Relaxed structures: Pnma Cr3C2(100) on Fd-3m C(100)

2 cells of Cr3C2(100) on 10 of C(100), with [010] along [01-3]; the film is strained by +0.9% and −1.1% in the plane and +0.3% along its normal. The learned potential PET-MAD placed the film on the substrate, for up to three pairs of terminations. DFT then relaxed up to 6 Å on each side of the interface, with the rest of the substrate held and the rest of the film rigid, and the same atoms of each slab alone.

The interface (192 C, 48 Cr and 20 H atoms), relaxed in r2SCAN+rVV10:
260
Lattice="2.5165 5.0329 0 -10.0658 5.0329 0 0 0 40.32" pbc="T T F"
H -0.246 1.26 7.319
H -5.279 3.776 7.319
H -2.762 3.776 7.319
H -0.246 3.776 7.319
H -7.795 6.293 7.319
H -5.279 6.293 7.319
H -2.762 6.293 7.319
H -0.246 6.293 7.319
H -7.795 8.809 7.319
H -5.279 8.809 7.319
H -1.362 1.256 8.084
H -6.395 3.772 8.084
H -3.878 3.772 8.084
H -1.362 3.772 8.084
H 1.155 3.772 8.084
H -8.911 6.288 8.084
H -6.395 6.288 8.084
H -3.878 6.288 8.084
H -1.362 6.288 8.084
H -6.395 8.805 8.084
C -2.368 1.259 8.336
C 0.149 1.259 8.336
C -7.401 3.776 8.336
C -4.884 3.776 8.336
C -2.368 3.775 8.336
C 0.148 3.775 8.336
C -7.401 6.292 8.336
C -4.884 6.292 8.336
C -2.368 6.292 8.336
C -7.401 8.808 8.336
C -2.522 2.517 9.171
C -0.005 2.517 9.171
C -7.555 5.034 9.171
C -5.038 5.034 9.171
C -2.522 5.034 9.171
C -0.005 5.034 9.171
C 2.511 5.034 9.171
C -7.555 7.55 9.171
C -5.038 7.55 9.171
C -2.522 7.55 9.171
C -3.776 2.517 10.07
C -1.26 2.517 10.07
C 1.257 2.517 10.07
C -8.809 5.033 10.07
C -6.293 5.033 10.07
C -3.776 5.033 10.07
C -1.26 5.033 10.07
C 1.257 5.033 10.07
C -6.293 7.55 10.07
C -3.776 7.55 10.07
C -1.258 1.258 10.953
C -6.291 3.775 10.953
C -3.774 3.775 10.953
C -1.258 3.775 10.953
C 1.259 3.774 10.953
C -8.807 6.291 10.953
C -6.291 6.291 10.953
C -3.774 6.291 10.953
C -1.258 6.291 10.953
C -6.291 8.807 10.953
C -2.517 1.258 11.841
C 0 1.258 11.841
C -7.549 3.774 11.841
C -5.033 3.774 11.841
C -2.517 3.774 11.841
C 0 3.774 11.841
C -7.55 6.291 11.841
C -5.033 6.291 11.841
C -2.517 6.291 11.841
C -7.55 8.807 11.841
C 0 0 12.727
C -5.033 2.517 12.727
C -2.517 2.517 12.727
C 0 2.517 12.727
C -7.549 5.033 12.727
C -5.033 5.033 12.727
C -2.517 5.033 12.727
C 0 5.033 12.727
C -7.549 7.549 12.727
C -5.033 7.549 12.727
C -3.775 2.517 13.617
C -1.258 2.517 13.617
C 1.258 2.517 13.617
C -8.808 5.033 13.617
C -6.291 5.033 13.617
C -3.775 5.033 13.617
C -1.258 5.033 13.617
C 1.258 5.033 13.617
C -6.291 7.549 13.617
C -3.775 7.549 13.617
C -1.258 1.258 14.507
C -6.291 3.775 14.507
C -3.775 3.775 14.507
C -1.258 3.775 14.507
C 1.258 3.775 14.507
C -8.808 6.291 14.507
C -6.291 6.291 14.507
C -3.775 6.291 14.507
C -1.258 6.291 14.507
C -6.291 8.808 14.507
C -2.516 1.258 15.396
C 0 1.258 15.396
C -7.549 3.775 15.396
C -5.033 3.775 15.396
C -2.517 3.775 15.396
C 0 3.775 15.396
C -7.549 6.291 15.396
C -5.033 6.291 15.396
C -2.517 6.291 15.396
C -7.549 8.808 15.396
C 0 0 16.286
C -5.033 2.517 16.286
C -2.517 2.517 16.286
C 0 2.517 16.286
C -7.549 5.033 16.286
C -5.033 5.033 16.286
C -2.517 5.033 16.286
C 0 5.033 16.286
C -7.549 7.549 16.286
C -5.033 7.549 16.286
C -3.775 2.517 17.176
C -1.258 2.517 17.176
C 1.258 2.517 17.176
C -8.808 5.033 17.176
C -6.291 5.033 17.176
C -3.775 5.033 17.176
C -1.258 5.033 17.176
C 1.258 5.033 17.176
C -6.291 7.549 17.176
C -3.775 7.549 17.176
C -1.269 1.249 18.071
C -6.283 3.775 18.062
C -3.774 3.778 18.059
C -1.259 3.768 18.069
C 1.249 3.785 18.07
C -8.815 6.29 18.064
C -6.282 6.29 18.068
C -3.772 6.3 18.074
C -1.259 6.29 18.061
C -6.288 8.805 18.052
C -2.519 3.75 18.94
C -7.544 6.284 18.93
C -2.509 6.312 18.943
C -7.55 8.83 18.928
C -5.022 8.779 18.944
C -0.02 1.266 18.965
C -5.024 3.812 18.963
C -0.012 3.774 18.993
C -5.024 6.29 18.993
C -0.012 6.266 18.97
C -0.001 0.02 19.84
C -2.531 2.449 19.85
C -5.018 2.604 19.838
C -7.532 4.977 19.789
C -2.51 5.022 19.768
C -7.552 7.587 19.763
C -0.026 2.507 19.875
C -0.036 5.031 19.915
C -5.005 5.054 19.92
C -5.033 7.527 19.889
C -8.77 5.014 20.677
C -8.78 7.533 20.691
C -6.362 7.564 20.72
C -3.771 2.53 20.765
C -1.307 2.489 20.805
C -6.316 5.029 20.784
C -3.674 5.04 20.758
C -1.345 5.025 20.764
C 1.266 5.033 20.807
C -3.743 7.58 20.794
C 1.277 3.698 21.542
C -8.392 6.264 21.484
C -6.745 6.305 21.501
C -3.256 6.315 21.509
C -1.739 6.307 21.523
C -3.326 3.774 21.577
C -1.664 3.764 21.601
C -6.375 8.827 21.554
C -1.182 1.264 21.736
C -6.334 3.782 21.677
Cr 0.543 1.766 23.055
C -6.035 3.669 23.096
Cr 2.026 4.343 23.059
Cr -7.96 4.515 23.076
Cr -6.552 6.866 23.337
Cr -2.626 6.527 23.439
Cr -0.581 3.882 23.541
Cr -3.843 4.054 23.506
Cr -1.745 1.386 23.667
C -4.494 6 23.727
C -3.543 2.323 24.318
C -2.218 4.81 24.266
C -7.87 6.078 24.411
C -6.525 8.626 24.376
Cr -5.963 5.075 24.573
Cr -4.656 7.725 24.608
C -0.482 2.403 24.892
C 0.813 4.868 24.862
Cr -8.413 7.995 24.852
Cr -9.668 5.447 24.964
Cr -2.289 3.291 25.494
Cr -0.996 5.764 25.467
Cr -4.858 2.99 25.699
Cr -3.626 5.558 25.674
C -6.811 4.003 26.123
C -5.617 6.551 26.238
Cr -7.6 5.954 26.371
Cr -6.338 8.487 26.36
Cr -1.156 1.163 26.588
Cr 0.113 3.67 26.585
C -8.146 7.813 26.924
C -3.73 4.024 26.99
C -9.402 5.287 26.969
C -2.485 6.533 26.995
Cr -5.54 4.928 27.328
Cr -4.282 7.455 27.336
Cr -3.203 2.172 27.583
Cr -1.934 4.701 27.584
C -1.176 2.745 27.754
C 0.072 5.263 27.752
Cr 0.8 1.756 28.255
Cr 2.058 4.273 28.255
Cr -7.916 4.546 28.425
Cr -6.658 7.062 28.425
C -5.957 3.563 28.898
C -4.699 6.08 28.898
Cr -3.948 4.131 29.016
Cr -2.69 6.647 29.016
Cr -1.599 1.383 29.316
Cr -0.341 3.9 29.316
C -3.392 2.28 29.617
C -2.134 4.797 29.617
C -7.76 6.038 29.812
C -6.502 8.554 29.812
Cr -5.995 5.154 30.111
Cr -4.737 7.67 30.111
Cr -9.581 5.375 30.314
Cr -8.323 7.892 30.314
C -0.244 2.279 30.453
C 1.014 4.795 30.453
Cr -2.224 3.267 30.992
Cr -0.966 5.784 30.992
Cr -4.802 2.986 31.08
Cr -3.544 5.502 31.08
C -6.835 4 31.734
C -5.577 6.516 31.734
Cr -7.667 5.991 31.855
Cr -6.408 8.507 31.855
Cr -1.091 1.126 32.043
Cr 0.167 3.643 32.043
C -9.433 5.299 32.266
C -8.175 7.816 32.266
C -3.713 4.011 32.384
C -2.455 6.528 32.384
Cr -5.397 4.854 32.605
Cr -4.138 7.371 32.605
C -1.372 2.84 32.881
C -0.114 5.356 32.881
Cr -3.233 2.199 33.018
Cr -1.975 4.715 33.018

The strained slab of Pnma Cr3C2(100) alone (32 C and 48 Cr atoms), relaxed in r2SCAN+rVV10:
80
Lattice="2.5165 5.0329 0 -10.0658 5.0329 0 0 0 23.04" pbc="T T F"
Cr 0.887 1.806 6.569
Cr 2.145 4.322 6.566
Cr -7.716 4.534 6.572
Cr -6.459 7.05 6.572
C -5.939 3.646 6.815
C -4.681 6.162 6.815
Cr -3.956 4.227 7.033
Cr -2.697 6.743 7.033
Cr -1.605 1.478 7.378
Cr -0.347 3.994 7.378
C -3.413 2.382 7.64
C -2.155 4.899 7.64
C -7.645 6.071 7.802
C -6.385 8.586 7.801
Cr -5.87 5.184 8.125
Cr -4.611 7.7 8.125
Cr -9.535 5.441 8.301
Cr -8.275 7.961 8.301
C -0.269 2.383 8.418
C 0.987 4.9 8.418
Cr -2.255 3.376 8.898
Cr -0.997 5.893 8.899
Cr -4.769 3.061 9.114
Cr -3.511 5.577 9.114
C -6.743 4.048 9.632
C -5.484 6.564 9.632
Cr -7.493 5.996 9.847
Cr -6.235 8.512 9.847
Cr -1.024 1.187 10.067
Cr 0.235 3.704 10.068
C -9.297 5.324 10.395
C -8.038 7.84 10.395
C -3.639 4.068 10.464
C -2.381 6.584 10.464
Cr -5.448 4.974 10.82
Cr -4.19 7.49 10.82
Cr -3.101 2.226 11.034
Cr -1.843 4.742 11.034
C -1.081 2.789 11.21
C 0.178 5.305 11.21
Cr -9.163 6.829 11.709
Cr -7.905 9.345 11.709
Cr -7.813 4.586 11.879
Cr -6.555 7.102 11.879
C -5.854 3.603 12.353
C -4.596 6.12 12.353
Cr -3.845 4.171 12.47
Cr -2.587 6.687 12.47
Cr -1.496 1.423 12.77
Cr -0.238 3.94 12.77
C -3.289 2.32 13.071
C -2.031 4.837 13.071
C -7.657 6.078 13.266
C -6.399 8.594 13.266
Cr -5.892 5.194 13.566
Cr -4.634 7.71 13.566
Cr -9.478 5.415 13.768
Cr -8.22 7.932 13.768
C -0.141 2.319 13.907
C 1.118 4.835 13.907
Cr -2.121 3.307 14.446
Cr -0.863 5.824 14.446
Cr -4.699 3.026 14.534
Cr -3.441 5.542 14.534
C -6.732 4.04 15.189
C -5.473 6.556 15.189
Cr -7.563 6.031 15.31
Cr -6.305 8.547 15.31
Cr -0.988 1.166 15.497
Cr 0.27 3.683 15.497
C -9.33 5.339 15.72
C -8.072 7.855 15.72
C -3.61 4.051 15.839
C -2.352 6.568 15.839
Cr -5.294 4.894 16.059
Cr -4.035 7.411 16.059
C -1.269 2.88 16.335
C -0.011 5.396 16.335
Cr -3.13 2.239 16.472
Cr -1.872 4.755 16.472

The strained slab of Pnma Cr3C2(100) alone (32 C and 48 Cr atoms), relaxed in r2SCAN+rVV10:
80
Lattice="2.5165 5.0329 0 -10.0658 5.0329 0 0 0 24" pbc="T T F"
Cr -2.333 2.121 6.868
Cr -1.074 4.637 6.868
C -0.623 1.266 7.278
C 0.635 3.782 7.278
Cr -8.752 6.904 7.291
Cr -7.494 9.42 7.291
Cr -6.588 4.248 7.676
Cr -5.329 6.765 7.676
C -2.535 3.795 7.873
C -1.277 6.311 7.873
C -8.287 5.098 7.978
C -7.029 7.614 7.978
Cr -0.728 2.891 8.447
Cr 0.53 5.408 8.447
Cr -4.354 3.131 8.466
Cr -3.096 5.648 8.466
C -5.13 5.092 8.569
C -3.872 7.609 8.569
Cr 0.365 0.772 9.343
Cr 1.623 3.288 9.344
Cr -7.144 6.099 9.25
Cr -5.885 8.616 9.251
C -1.682 1.796 9.938
C -0.424 4.312 9.938
Cr -2.415 3.734 9.991
Cr -1.157 6.251 9.991
Cr -5.959 3.934 10.287
Cr -4.701 6.451 10.287
C -4.199 3.054 10.533
C -2.941 5.57 10.533
C -8.583 6.819 10.7
C -7.325 9.335 10.7
Cr -0.311 2.683 11.056
Cr 0.947 5.199 11.056
Cr -8.038 4.974 11.276
Cr -6.78 7.49 11.276
C -6.029 5.542 11.394
C -4.771 8.058 11.394
Cr -4.019 4.537 11.935
Cr -2.761 7.054 11.935
Cr -2.687 2.296 12.068
Cr -1.429 4.813 12.068
C -0.707 1.308 12.573
C 0.552 3.825 12.573
Cr -8.76 6.907 12.698
Cr -7.502 9.424 12.698
Cr -6.421 4.165 12.972
Cr -5.163 6.681 12.972
C -8.215 5.063 13.278
C -6.957 7.579 13.278
C -2.506 3.779 13.487
C -1.248 6.296 13.487
Cr -0.74 2.895 13.768
Cr 0.518 5.412 13.768
Cr -4.317 3.113 14.003
Cr -3.059 5.63 14.003
C -5.049 5.052 14.088
C -3.791 7.568 14.088
Cr -7.079 6.067 14.648
Cr -5.821 8.583 14.648
Cr -9.605 5.757 14.78
Cr -8.347 8.274 14.78
C -1.662 1.785 15.424
C -0.404 4.301 15.424
Cr -2.396 3.725 15.523
Cr -1.138 6.242 15.523
Cr -5.99 3.948 15.601
Cr -4.732 6.465 15.601
C -8.474 6.762 16.075
C -7.216 9.278 16.075
Cr -0.134 2.594 16.227
C -4.195 3.052 16.168
Cr 1.125 5.111 16.227
C -2.936 5.569 16.168
Cr -7.995 4.951 16.705
Cr -6.736 7.467 16.705
C -6.039 5.541 16.787
C -4.781 8.058 16.787
Cr -4.355 4.706 17.172
Cr -3.097 7.223 17.172

The strained slab of Pnma Cr3C2(100) alone (32 C and 48 Cr atoms), relaxed in r2SCAN+rVV10:
80
Lattice="2.5165 5.0329 0 -10.0658 5.0329 0 0 0 23.04" pbc="T T F"
Cr -8.005 7.078 6.538
Cr -6.747 9.595 6.537
C 0.211 1.397 6.663
C 1.469 3.914 6.663
Cr -5.891 4.45 6.92
Cr -4.634 6.964 6.92
C -1.801 3.976 7.332
C -7.554 5.28 7.251
C -0.543 6.492 7.332
C -6.296 7.796 7.251
Cr -0.059 3.105 7.544
Cr 1.199 5.622 7.545
Cr -3.641 3.323 7.727
Cr -2.382 5.84 7.727
C -3.144 7.793 7.746
C -4.403 5.277 7.751
Cr -6.434 6.293 8.522
Cr -5.176 8.809 8.521
Cr -8.987 5.996 8.596
Cr -7.729 8.513 8.596
C -0.955 1.98 9.119
C 0.304 4.496 9.119
Cr -1.686 3.918 9.24
Cr -0.428 6.435 9.24
Cr -5.25 4.128 9.516
Cr -3.992 6.644 9.516
C -3.488 3.247 9.761
C -2.229 5.763 9.761
C -7.859 7.005 9.955
C -6.601 9.521 9.955
Cr 0.421 2.865 10.217
Cr 1.679 5.381 10.218
Cr -7.319 5.162 10.55
Cr -6.06 7.679 10.55
C -5.307 5.73 10.64
C -4.049 8.246 10.64
Cr -3.325 4.739 11.152
Cr -2.067 7.255 11.152
Cr -1.975 2.49 11.3
Cr -0.716 5.006 11.3
C 0.012 1.494 11.764
C 1.27 4.01 11.764
Cr -8.053 7.103 11.968
Cr -6.795 9.619 11.968
Cr -5.738 4.373 12.256
Cr -4.48 6.889 12.256
C -1.841 3.997 12.631
C -7.525 5.266 12.565
C -0.583 6.514 12.631
C -6.267 7.782 12.565
Cr -0.036 3.091 12.938
Cr 1.222 5.608 12.938
Cr -3.661 3.335 13.201
Cr -2.403 5.851 13.201
C -4.383 5.268 13.387
C -3.124 7.785 13.387
Cr -6.4 6.275 13.954
Cr -5.142 8.791 13.954
Cr -8.974 5.992 14.092
Cr -7.716 8.508 14.092
C -0.852 1.928 14.579
C 0.406 4.444 14.579
Cr -1.607 3.879 14.654
Cr -0.349 6.395 14.654
Cr -5.258 4.132 14.991
Cr -4 6.649 14.991
C -3.485 3.244 15.191
C -2.227 5.761 15.191
C -7.88 7.015 15.38
C -6.622 9.532 15.38
Cr 0.42 2.865 15.7
Cr 1.679 5.381 15.7
Cr -7.366 5.185 15.976
C -5.437 5.793 15.954
Cr -6.108 7.702 15.976
C -4.179 8.31 15.954
Cr -2.015 2.508 16.501
Cr -3.234 4.691 16.477
Cr -0.757 5.025 16.501
Cr -1.976 7.208 16.477
